Relaxed structures: Fm-3m LaSb(100) on Fm-3m Cu(111)

4 cells of LaSb(100) on 15 of Cu(111), with [01-1] along [3-41]; the film is strained by +0.3% and −3.5% in the plane and +0.6% along its normal. The learned potential PET-MAD placed the film on the substrate, for up to three pairs of terminations. DFT then relaxed up to 6 Å on each side of the interface, with the rest of the substrate held and the rest of the film rigid, and the same atoms of each slab alone.

The interface (90 Cu, 16 La and 16 Sb atoms), relaxed in r2SCAN+rVV10:
122
Lattice="-2.5239 8.7432 0 -8.8338 -2.1858 0 0 0 35.84" pbc="T T F"
Cu -7.571 -1.462 6.676
Cu -8.833 0.724 6.676
Cu -6.309 0.724 6.676
Cu -3.785 0.724 6.676
Cu -1.261 0.724 6.676
Cu -10.095 2.909 6.676
Cu -7.571 2.909 6.676
Cu -5.047 2.909 6.676
Cu -2.523 2.909 6.676
Cu -8.833 5.095 6.676
Cu -6.309 5.095 6.676
Cu -3.785 5.095 6.676
Cu -7.571 7.281 6.676
Cu -5.047 7.281 6.676
Cu -2.523 7.281 6.676
Cu -8.834 -0.734 8.703
Cu -6.31 -0.734 8.703
Cu -3.786 -0.734 8.703
Cu -7.572 1.452 8.703
Cu -5.048 1.452 8.703
Cu -2.524 1.452 8.703
Cu -8.834 3.638 8.703
Cu -6.31 3.638 8.703
Cu -3.786 3.638 8.703
Cu -1.262 3.638 8.703
Cu -10.096 5.823 8.703
Cu -7.572 5.824 8.703
Cu -5.048 5.824 8.703
Cu -2.524 5.824 8.703
Cu -3.786 8.009 8.703
Cu -8.829 -2.184 10.736
Cu -7.567 0.002 10.736
Cu -5.043 0.002 10.736
Cu -2.519 0.002 10.736
Cu -8.829 2.188 10.736
Cu -6.305 2.188 10.736
Cu -3.781 2.188 10.736
Cu -1.257 2.188 10.736
Cu -10.091 4.374 10.736
Cu -7.567 4.374 10.736
Cu -5.043 4.374 10.736
Cu -2.519 4.374 10.736
Cu -8.829 6.559 10.736
Cu -6.305 6.559 10.736
Cu -3.781 6.559 10.736
Cu -7.564 -1.456 12.786
Cu -8.831 0.731 12.784
Cu -6.316 0.741 12.777
Cu -3.773 0.723 12.784
Cu -1.259 0.732 12.786
Cu -10.081 2.914 12.784
Cu -7.568 2.918 12.804
Cu -5.039 2.917 12.787
Cu -2.524 2.919 12.805
Cu -8.833 5.104 12.8
Cu -6.308 5.105 12.764
Cu -3.779 5.098 12.787
Cu -7.571 7.291 12.801
Cu -5.044 7.289 12.804
Cu -2.534 7.293 12.777
Cu -8.823 -0.729 14.827
Cu -6.315 -0.689 14.825
Cu -5.024 1.433 14.793
Cu -2.512 1.456 14.849
Cu -1.249 3.64 14.846
Cu -6.296 3.662 14.819
Cu -10.127 5.822 14.823
Cu -7.533 5.812 14.829
Cu -5.05 5.815 14.819
Cu -2.488 5.829 14.793
Cu -3.786 -0.742 14.872
Cu -7.605 1.456 14.851
Cu -3.795 3.649 14.865
Cu -8.82 3.658 14.873
Cu -3.796 8.05 14.855
Cu -6.294 2.178 16.74
Cu -8.808 6.547 16.708
Cu -3.766 6.554 16.748
Cu -2.496 4.404 16.846
Cu -8.818 -2.176 16.937
Cu -7.563 -0.003 16.937
Cu -5.076 -0.022 16.938
Cu -2.536 0.005 16.942
Cu -3.797 2.149 16.864
Cu -8.842 2.204 16.946
Cu -1.25 2.186 16.904
Cu -10.091 4.415 16.94
Cu -4.994 4.343 16.951
Cu -7.53 4.36 16.971
Cu -6.271 6.531 16.97
Sb -8.747 -0.736 19.287
Sb -4.154 0.291 19.358
Sb -9.852 3.525 19.375
Sb -5.647 4.765 19.421
La -7.017 1.936 19.523
La -8.444 6.379 19.493
La -3.885 7.365 19.528
La -2.732 3.086 19.551
La -8.691 -0.764 22.691
La -4.256 0.319 22.702
Sb -7.096 1.954 22.736
La -9.934 3.598 22.705
La -5.543 4.704 22.714
Sb -8.384 6.346 22.723
Sb -3.939 7.424 22.738
Sb -2.697 3.062 22.75
Sb -8.687 -0.766 25.971
Sb -4.27 0.327 25.971
La -7.105 1.963 25.996
La -2.688 3.056 25.996
Sb -9.949 3.606 25.971
Sb -5.532 4.698 25.971
La -8.367 6.335 25.996
La -3.95 7.428 25.996
La -8.686 -0.762 29.14
La -4.269 0.331 29.14
La -9.948 3.61 29.14
La -5.531 4.703 29.14
Sb -7.109 1.968 29.314
Sb -2.693 3.061 29.314
Sb -8.371 6.34 29.314
Sb -3.954 7.433 29.314

The strained slab of Fm-3m LaSb(100) alone (16 La and 16 Sb atoms), relaxed in r2SCAN+rVV10:
32
Lattice="-2.5239 8.7432 0 -8.8338 -2.1858 0 0 0 23.04" pbc="T T F"
Sb -8.705 -0.756 6.572
Sb -4.288 0.337 6.572
Sb -9.967 3.616 6.572
Sb -5.55 4.709 6.572
La -7.127 1.975 6.681
La -2.71 3.068 6.681
La -8.389 6.347 6.681
La -3.972 7.44 6.681
La -8.704 -0.761 9.854
La -4.287 0.332 9.854
Sb -7.127 1.971 9.89
Sb -2.71 3.064 9.89
La -9.966 3.61 9.854
La -5.549 4.703 9.854
Sb -8.389 6.343 9.89
Sb -3.972 7.436 9.89
Sb -8.703 -0.767 13.138
Sb -4.286 0.326 13.138
Sb -9.965 3.605 13.138
Sb -5.548 4.698 13.138
La -7.121 1.962 13.164
La -2.704 3.055 13.164
La -8.383 6.334 13.164
La -3.966 7.427 13.164
La -8.702 -0.763 16.308
La -4.285 0.33 16.308
La -9.963 3.609 16.308
La -5.547 4.702 16.308
Sb -7.125 1.968 16.482
Sb -2.708 3.06 16.482
Sb -8.387 6.339 16.482
Sb -3.97 7.432 16.482
